Relaxed point defects in BaMg2O3 (Immm)

Each is one defect in a periodic cell, named by the atoms that it adds and removes. Nearby atoms may have rearranged, and its site needn't be the most stable one. Unless it was free, the lattice is the bulk crystal's, which may come from another functional.

One interstitial Na atom (Ba9Mg18NaO27, charge +1), loosely relaxed in r2SCAN:
55
Lattice="5.3898 6.262 5.2897 -5.3898 6.262 5.2897 5.3898 -6.262 5.2897" pbc="T T T"
Mg 1.818 -2.093 2.026
Mg -1.748 2.097 2.032
Mg 1.816 2.083 2.009
O 1.814 -0.002 2.339
O 0.028 2.064 3.004
Ba 1.818 1.719 5.157
O 3.643 -4.142 5.282
Ba 1.812 -2.092 5.304
O 3.645 -0.047 5.284
Ba -1.791 2.085 5.265
O -3.579 4.17 5.286
O -0.102 4.168 5.296
O 3.736 4.172 5.306
Na 1.814 4.166 6.074
Mg 3.64 -0.021 7.323
Mg 7.208 -0.007 7.298
Mg -0.013 8.357 7.319
Mg -0.128 4.171 7.37
Mg 3.76 4.17 7.374
O 3.619 2.098 7.546
O 3.619 6.241 7.547
O 3.629 -2.093 7.6
O 7.209 -2.093 7.606
O 0.013 2.1 7.556
O 7.202 2.078 7.629
O 0.011 6.24 7.559
O 1.811 0.003 8.212
O 1.814 8.336 8.212
O 5.418 0.012 8.291
O -1.819 4.17 8.324
O 1.814 4.17 8.254
O 5.452 4.169 8.328
O -1.787 8.325 8.295
Mg 1.815 -2.093 8.54
Mg -1.756 2.102 8.53
Mg 1.818 2.089 8.524
Mg 5.383 2.099 8.532
Mg -1.756 6.237 8.533
Mg 5.384 6.238 8.53
Mg 1.817 6.25 8.524
Mg 5.412 -2.092 8.576
Ba 7.2 0.352 10.451
Ba 0.035 -0.004 10.555
Ba 3.605 -0.005 10.551
O 1.814 2.08 10.562
O 5.378 2.121 10.573
Ba 0.048 4.169 10.619
Ba 3.589 4.168 10.604
O 5.374 6.219 10.57
O 1.814 6.259 10.561
Ba 0.032 8.344 10.553
Mg 5.376 6.244 12.607
O 5.388 4.169 12.892
O 3.604 6.276 13.587
Mg 3.609 4.169 13.876
